Relaxed crystal structures

CsK2Cd3P3 (P63/mcm), relaxed in r2SCAN:
{"group": "P6_3/mcm", "cell": {"a": 7.646, "c": 10.598}, "sites": [["Cs", "2b", 0, 0, 0], ["K", "4d", "1/3", "2/3", 0], ["Cd", "6g", 0.3357, 0, 0.25], ["P", "6g", 0.6643, 0, 0.25]]}

CsK2Cd3P3 (P-62m), relaxed in r2SCAN:
{"group": "P-62m", "cell": {"a": 7.624, "c": 5.36}, "sites": [["Cs", "1a", 0, 0, 0], ["K", "2c", "1/3", "2/3", 0], ["Cd", "3g", 0.3358, 0, 0.5], ["P", "3g", 0.6645, 0, 0.5]]}

KCdInP2 (I-4m2), relaxed in r2SCAN:
{"group": "I-4m2", "cell": {"a": 4.31, "c": 14.318}, "sites": [["K", "2a", 0, 0, 0], ["Cd", "2c", 0, 0.5, 0.25], ["In", "2d", 0, 0.5, 0.75], ["P", "4e", 0, 0, 0.3609]]}

Cs2K3Cd5P5 (Amm2), relaxed in r2SCAN:
{"group": "Amm2", "cell": {"a": 5.407, "b": 22.02, "c": 7.635}, "sites": [["K", "2a", 0, 0, 0], ["K", "4d", 0, 0.1998, 0.0039], ["Cs", "4d", 0, 0.1005, 0.504], ["Cd", "2b", 0.5, 0, 0.3344], ["Cd", "4e", 0.5, 0.1001, 0.839], ["Cd", "4e", 0.5, 0.2008, 0.3368], ["P", "2b", 0.5, 0, 0.6731], ["P", "4e", 0.5, 0.1003, 0.1682], ["P", "4e", 0.5, 0.2008, 0.6718]]}
